Relaxed surfaces of AlMn3Pt4 (I4/mmm)

Miller indices refer to the conventional cell with roughly a = 5.7 Å, c = 7.3 Å. A slab's termination, or an adsorbate's site, needn't be the most stable one. Unless it was free, the lattice is the bulk crystal's, which may come from another functional.

A (101) slab (4 Al, 12 Mn and 16 Pt atoms), relaxed in RPBE with the first 16 atoms held:
32
Lattice="5.7378 0 0 0 9.2959 0 0 0 21.0806" pbc="T T F"
Al 0 2.048 9.407
Mn 2.869 2.048 9.407
Pt 1.434 4.372 9.407
Pt 4.303 4.372 9.407
Mn 0 6.696 9.407
Al 2.869 6.696 9.407
Pt 1.434 9.02 9.407
Pt 4.303 9.02 9.407
Mn 0 0.236 11.674
Mn 2.869 0.236 11.674
Pt 1.434 2.56 11.674
Pt 4.303 2.56 11.674
Mn 0 4.884 11.674
Mn 2.869 4.884 11.674
Pt 1.434 7.208 11.674
Pt 4.303 7.208 11.674
Mn 0 4.298 7.061
Mn 2.869 4.268 7.059
Mn 0 8.916 7.059
Mn 2.869 8.946 7.061
Pt 1.411 1.966 7.255
Pt 4.327 1.966 7.255
Pt 1.458 6.614 7.255
Pt 4.28 6.614 7.255
Pt 1.435 0.46 13.899
Pt 4.303 0.46 13.899
Al 2.869 2.808 13.875
Pt 1.434 5.108 13.899
Pt 4.304 5.108 13.899
Al 0 7.456 13.875
Mn 0 2.793 14.033
Mn 2.869 7.441 14.033

A (101) slab with H added as an adsorbate (4 Al, 1 H, 12 Mn and 16 Pt atoms, net moment 0.4 μB), relaxed in RPBE with the first 16 atoms held:
33
Lattice="5.7378 0 0 0 9.2959 0 0 0 21.0806" pbc="T T F"
Mn 0 2.793 5.798
Mn 2.869 7.441 5.798
Pt 1.435 0.46 5.932
Pt 4.303 0.46 5.932
Pt 1.434 5.108 5.932
Pt 4.304 5.108 5.932
Al 2.869 2.808 5.956
Al 0 7.456 5.956
Mn 0 0.236 8.157
Mn 2.869 0.236 8.157
Pt 1.434 2.56 8.157
Pt 4.303 2.56 8.157
Mn 0 4.884 8.157
Mn 2.869 4.884 8.157
Pt 1.434 7.208 8.157
Pt 4.303 7.208 8.157
Al 0 2.165 10.446
Mn 2.869 2.188 10.418
Pt 1.428 4.471 10.445
Pt 4.31 4.471 10.445
Mn 0 6.841 10.414
Al 2.869 6.812 10.4
Pt 1.434 9.161 10.443
Pt 4.304 9.161 10.443
Pt 1.443 2.141 12.649
Pt 4.295 2.141 12.649
Pt 1.46 6.783 12.561
Pt 4.277 6.783 12.561
Mn 0 4.495 12.781
Mn 2.869 4.451 12.773
Mn 0 9.057 12.792
Mn 2.869 9.103 12.781
H 0 1.837 13.685

A (101) slab with H added as an adsorbate (4 Al, 1 H, 12 Mn and 16 Pt atoms, net moment 0.2 μB), relaxed in RPBE with the first 16 atoms held:
33
Lattice="5.7378 0 0 0 9.2959 0 0 0 21.0806" pbc="T T F"
Mn 0 4.298 5.811
Mn 2.869 4.268 5.809
Mn 0 8.916 5.809
Mn 2.869 8.946 5.811
Pt 1.411 1.966 6.005
Pt 4.327 1.966 6.005
Pt 1.458 6.614 6.005
Pt 4.28 6.614 6.005
Al 0 2.048 8.157
Mn 2.869 2.048 8.157
Pt 1.434 4.372 8.157
Pt 4.303 4.372 8.157
Mn 0 6.696 8.157
Al 2.869 6.696 8.157
Pt 1.434 9.02 8.157
Pt 4.303 9.02 8.157
Pt 1.42 2.419 10.409
Pt 4.318 2.419 10.409
Mn 0 4.743 10.449
Mn 2.869 4.738 10.439
Pt 1.45 7.089 10.422
Pt 4.288 7.089 10.422
Mn 0 0.091 10.46
Mn 2.869 0.097 10.465
Al 2.869 2.409 12.613
Al 0 7.003 12.599
Pt 1.439 4.732 12.674
Pt 4.299 4.732 12.674
Pt 1.455 0.068 12.767
Pt 4.282 0.067 12.767
Mn 0 2.448 12.766
Mn 2.869 7.041 12.783
H 0.001 0.542 13.716

A (101) slab with H added as an adsorbate (4 Al, 1 H, 12 Mn and 16 Pt atoms, net moment 0.4 μB), relaxed in RPBE with the first 16 atoms held:
33
Lattice="5.7378 0 0 0 9.2959 0 0 0 21.0806" pbc="T T F"
Mn 0 2.793 5.798
Mn 2.869 7.441 5.798
Pt 1.435 0.46 5.932
Pt 4.303 0.46 5.932
Pt 1.434 5.108 5.932
Pt 4.304 5.108 5.932
Al 2.869 2.808 5.956
Al 0 7.456 5.956
Mn 0 0.236 8.157
Mn 2.869 0.236 8.157
Pt 1.434 2.56 8.157
Pt 4.303 2.56 8.157
Mn 0 4.884 8.157
Mn 2.869 4.884 8.157
Pt 1.434 7.208 8.157
Pt 4.303 7.208 8.157
Al 0 2.16 10.397
Mn 2.869 2.18 10.412
Pt 1.435 4.5 10.447
Pt 4.302 4.5 10.448
Mn 0 6.822 10.41
Al 2.869 6.804 10.437
Pt 1.439 9.106 10.446
Pt 4.298 9.106 10.446
Pt 1.408 2.061 12.558
Pt 4.329 2.061 12.557
Pt 1.428 6.699 12.638
Pt 4.309 6.699 12.638
Mn 2.869 4.336 12.794
Mn 0 4.379 12.783
Mn 0 9.023 12.777
Mn 2.869 9.07 12.784
H 2.869 6.958 13.691

A (101) slab (4 Al, 12 Mn and 16 Pt atoms), relaxed in RPBE with the first 16 atoms held:
32
Lattice="5.7378 0 0 0 9.2959 0 0 0 21.0806" pbc="T T F"
Mn 0 2.793 5.798
Mn 2.869 7.441 5.798
Pt 1.435 0.46 5.932
Pt 4.303 0.46 5.932
Pt 1.434 5.108 5.932
Pt 4.304 5.108 5.932
Al 2.869 2.808 5.956
Al 0 7.456 5.956
Mn 0 0.236 8.157
Mn 2.869 0.236 8.157
Pt 1.434 2.56 8.157
Pt 4.303 2.56 8.157
Mn 0 4.884 8.157
Mn 2.869 4.884 8.157
Pt 1.434 7.208 8.157
Pt 4.303 7.208 8.157
Al 0 2.175 10.416
Mn 2.869 2.196 10.429
Pt 1.431 4.5 10.438
Pt 4.306 4.5 10.438
Mn 0 6.844 10.428
Al 2.869 6.824 10.415
Pt 1.437 9.15 10.438
Pt 4.301 9.15 10.438
Pt 1.408 2.127 12.58
Pt 4.33 2.127 12.58
Pt 1.461 6.774 12.581
Pt 4.277 6.774 12.581
Mn 2.869 4.428 12.782
Mn 0 4.464 12.78
Mn 0 9.075 12.781
Mn 2.869 9.111 12.78

A (101) slab with OH added as an adsorbate (4 Al, 1 H, 12 Mn, 1 O and 16 Pt atoms, net moment 0.1 μB), relaxed in RPBE with the first 16 atoms held:
34
Lattice="5.7378 0 0 0 9.2959 0 0 0 21.0806" pbc="T T F"
Mn 0 4.298 5.811
Mn 2.869 4.268 5.809
Mn 0 8.916 5.809
Mn 2.869 8.946 5.811
Pt 1.411 1.966 6.005
Pt 4.327 1.966 6.005
Pt 1.458 6.614 6.005
Pt 4.28 6.614 6.005
Al 0 2.048 8.157
Mn 2.869 2.048 8.157
Pt 1.434 4.372 8.157
Pt 4.303 4.372 8.157
Mn 0 6.696 8.157
Al 2.869 6.696 8.157
Pt 1.434 9.02 8.157
Pt 4.303 9.02 8.157
Pt 1.399 2.385 10.341
Mn 2.87 0.043 10.431
Mn 5.733 0.046 10.437
Pt 4.302 2.395 10.395
Mn 2.862 4.723 10.404
Mn 5.732 4.72 10.432
Pt 4.258 7.041 10.493
Pt 1.406 7.053 10.565
Pt 1.49 0.45 12.62
Al 2.876 2.598 12.596
Pt 1.47 4.747 12.605
Pt 4.304 4.916 12.637
Pt 4.325 0.222 12.652
Mn 5.691 2.589 12.767
Al 5.666 7.233 12.778
Mn 2.782 7.238 12.959
O 1.077 7.218 14.254
H 1.004 8.011 14.818

A (101) slab with OH added as an adsorbate (4 Al, 1 H, 12 Mn, 1 O and 16 Pt atoms), relaxed in RPBE with the first 16 atoms held:
34
Lattice="5.7378 0 0 0 9.2959 0 0 0 21.0806" pbc="T T F"
Mn 0 2.793 5.798
Mn 2.869 7.441 5.798
Pt 1.435 0.46 5.932
Pt 4.303 0.46 5.932
Pt 1.434 5.108 5.932
Pt 4.304 5.108 5.932
Al 2.869 2.808 5.956
Al 0 7.456 5.956
Mn 0 0.236 8.157
Mn 2.869 0.236 8.157
Pt 1.434 2.56 8.157
Pt 4.303 2.56 8.157
Mn 0 4.884 8.157
Mn 2.869 4.884 8.157
Pt 1.434 7.208 8.157
Pt 4.303 7.208 8.157
Al 0.006 2.152 10.383
Mn 2.859 2.175 10.394
Pt 1.431 4.492 10.415
Pt 4.303 4.495 10.407
Mn 0.008 6.851 10.391
Al 2.857 6.855 10.38
Pt 4.303 9.138 10.509
Pt 1.436 9.132 10.598
Pt 1.41 2.083 12.548
Pt 4.332 2.16 12.502
Pt 4.27 6.641 12.499
Pt 1.457 6.744 12.545
Mn 0.024 4.422 12.76
Mn 2.843 4.381 12.76
Mn 5.684 9.034 12.965
Mn 2.925 9.065 12.968
O 4.307 9.051 14.471
H 4.303 8.242 15.011
